Relaxed point defects in La2PO2 (P-1)

Each is one defect in a periodic cell, named by the atoms that it adds and removes. Nearby atoms may have rearranged, and its site needn't be the most stable one. Unless it was free, the lattice is the bulk crystal's, which may come from another functional.

One interstitial H atom (HLa20O20P10, charge +1), loosely relaxed in r2SCAN:
51
Lattice="1.4671 7.2694 6.544 7.0135 -4.3028 6.5428 10.1659 -1.4834 -6.5456" pbc="T T T"
O 10.915 0.727 -3.313
O 10.757 -2.263 -3.225
La 9.4 -0.665 -2.072
P 12.288 -0.713 -0.422
P 6.452 -0.679 -0.329
P 16.431 -5.073 0.379
P 4.934 0.829 0.388
P 10.794 0.757 0.377
La 4.966 -2.102 2.049
La 10.748 -2.102 2.027
La 16.502 -2.11 2.029
La 10.802 3.643 2.039
La 5.201 3.842 1.974
La 13.571 -5.084 2.127
La 1.957 0.547 2.051
La 7.869 0.683 2.14
La 13.63 0.692 2.106
H 4.198 1.58 2.251
O 3.665 2.125 2.925
O 9.257 -3.574 3.195
O 15.031 -3.555 3.226
O 9.337 2.218 3.232
O 15.12 2.229 3.204
O 12.146 -3.537 3.257
O 6.389 -0.741 3.336
O 9.286 -0.744 3.34
O 12.165 -0.744 3.291
O 15.05 -0.742 3.338
O 6.448 2.242 3.291
O 12.23 2.23 3.268
O 3.656 4.994 3.344
O 6.549 5.077 3.323
O 3.525 -0.731 3.356
O 9.389 5.047 3.391
La 16.525 0.803 4.43
La 7.817 -2.214 4.522
La 13.563 -2.183 4.533
La 5.07 0.763 4.539
La 10.779 0.799 4.453
La 2.136 3.586 4.501
La 13.678 3.592 4.52
La 5.131 6.618 4.453
La 7.897 3.585 4.557
P 13.667 0.788 6.141
P 2.172 6.468 6.125
P 7.847 0.73 6.161
P 12.173 2.26 6.941
P 6.381 2.221 6.966
La 9.237 2.149 8.653
O 7.773 0.711 9.845
O 7.85 3.714 9.797
